Relaxed surfaces of SnCa3Se4 (Pmmm)

Miller indices refer to the conventional cell with roughly a = 4.2 Å, b = 5.9 Å, c = 8.4 Å. A slab's termination, or an adsorbate's site, needn't be the most stable one. Unless it was free, the lattice is the bulk crystal's, which may come from another functional.

A (010) slab (9 Ca, 12 Se and 3 Sn atoms), relaxed in r2SCAN+rVV10 with the first 8 atoms held:
24
Lattice="4.1979 0 0 0 8.4336 0 0 0 29.8617" pbc="T T F"
Sn 0 0 13.447
Se 2.099 2.153 13.447
Ca 0 4.217 13.447
Se 2.099 6.281 13.447
Se 0 0 16.415
Ca 2.099 2.117 16.415
Se 0 4.217 16.415
Ca 2.099 6.317 16.415
Sn 0 0 7.529
Se 2.099 2.176 7.563
Ca 0 4.217 7.648
Se 2.099 6.258 7.563
Se 0 0 10.351
Ca 2.099 2.124 10.439
Ca 2.099 6.31 10.439
Se 0 4.217 10.554
Se 2.099 2.15 19.386
Ca 0 4.217 19.386
Se 2.099 6.284 19.386
Sn 0 0 19.451
Ca 2.099 2.13 22.255
Ca 2.099 6.303 22.255
Se 0 0 22.43
Se 0 4.217 22.395

A (102) slab (12 Ca, 16 Se and 4 Sn atoms), relaxed in r2SCAN+rVV10:
32
Lattice="5.9367 0 0 0 11.9002 0 0 0 24.0074" pbc="T T F"
Se 2.968 0.02 7.502
Se 0 2.914 7.49
Ca 0 0.008 7.6
Ca 2.968 2.997 7.634
Se 2.968 5.996 7.56
Se 0 8.985 7.565
Sn 0 6.077 7.655
Ca 2.968 8.967 7.677
Sn 0 2.902 10.339
Se 0 0.018 10.465
Ca 2.968 0.037 10.485
Se 2.968 3 10.517
Ca 2.968 5.992 10.478
Se 0 6.068 10.46
Ca 0 8.998 10.51
Se 2.968 8.976 10.572
Se 2.968 5.993 13.435
Se 2.968 0.069 13.49
Ca 2.968 3.031 13.523
Se 0 3.051 13.543
Ca 0 5.971 13.497
Se 0 8.901 13.547
Ca 2.968 8.978 13.529
Sn 0 0.167 13.668
Ca 2.968 6.002 16.331
Ca 2.968 0.072 16.373
Ca 0 3.061 16.408
Se 0 5.984 16.442
Sn 0 8.892 16.353
Se 2.968 8.973 16.448
Se 0 0.155 16.517
Se 2.968 3.049 16.505

A (001) slab (12 Ca, 16 Se and 4 Sn atoms), relaxed in r2SCAN+rVV10:
32
Lattice="5.9367 0 0 0 8.3957 0 0 0 31.8873" pbc="T T F"
Se 2.968 0 7.664
Sn 0 0 7.773
Se 0 2.05 9.639
Se 0 6.346 9.639
Ca 2.968 1.942 9.695
Ca 2.968 6.454 9.695
Ca 0 4.198 11.64
Se 2.968 4.198 11.641
Ca 0 0 11.747
Se 2.968 0 11.838
Se 0 2.147 13.78
Ca 2.968 2.133 13.837
Se 0 6.249 13.78
Ca 2.968 6.263 13.837
Se 2.968 0 15.937
Sn 0 4.198 15.914
Sn 0 0 15.973
Se 2.968 4.198 15.951
Se 0 2.051 18.107
Ca 2.968 2.065 18.051
Se 0 6.345 18.107
Ca 2.968 6.331 18.051
Se 2.968 4.198 20.049
Ca 0 4.198 20.14
Ca 0 0 20.248
Se 2.968 0 20.246
Se 0 2.148 22.248
Ca 2.968 2.256 22.192
Ca 2.968 6.14 22.192
Se 0 6.248 22.248
Sn 0 4.198 24.114
Se 2.968 4.198 24.223

A (021) slab (24 Ca, 32 Se and 8 Sn atoms), relaxed in r2SCAN+rVV10:
64
Lattice="8.3957 0 0 0 17.8815 0 0 0 26.2199" pbc="T T F"
Sn 0 9.485 7.529
Se 0 0.749 7.646
Se 2.002 7.852 8.194
Se 6.394 7.852 8.194
Ca 1.93 16.773 8.535
Ca 6.466 16.773 8.535
Ca 4.198 6.078 8.923
Se 4.198 14.954 8.874
Ca 0 5.938 8.999
Se 0 14.743 9.001
Se 2.175 4.064 9.54
Se 6.221 4.064 9.54
Ca 2.134 12.966 9.771
Ca 6.262 12.966 9.771
Se 0 10.863 9.978
Sn 0 1.871 10.082
Sn 4.198 2.224 10.102
Se 4.198 11.007 10.399
Ca 2.08 8.916 10.901
Ca 6.316 8.916 10.901
Se 2.028 17.808 11.127
Se 6.368 17.808 11.127
Se 4.198 6.984 11.649
Se 0 6.929 11.708
Ca 0 15.856 11.834
Ca 4.198 15.956 11.751
Ca 2.11 4.923 12.36
Ca 6.285 4.923 12.36
Se 2.155 13.943 12.469
Se 6.241 13.943 12.469
Se 4.198 2.847 12.762
Sn 4.198 11.924 13.038
Sn 0 11.871 13.182
Se 0 3.066 13.458
Se 2.043 9.852 13.751
Se 6.353 9.852 13.751
Ca 2.087 0.99 13.86
Ca 6.308 0.99 13.86
Ca 4.198 7.939 14.386
Ca 0 7.838 14.469
Se 4.198 16.866 14.512
Se 0 16.81 14.571
Se 2.17 5.987 15.093
Se 6.226 5.987 15.093
Ca 2.118 14.878 15.319
Ca 6.278 14.878 15.319
Se 0 12.787 15.821
Sn 0 3.689 16.117
Sn 4.198 4.042 16.138
Se 4.198 12.932 16.242
Ca 2.064 10.829 16.449
Ca 6.332 10.829 16.449
Se 2.023 1.848 16.68
Se 6.373 1.848 16.68
Se 4.198 9.051 17.219
Ca 4.198 17.856 17.221
Se 0 8.84 17.346
Ca 0 17.716 17.297
Ca 2.268 7.021 17.685
Ca 6.128 7.021 17.685
Se 2.196 15.943 18.026
Se 6.199 15.943 18.026
Se 4.198 5.163 18.574
Sn 4.198 14.309 18.691
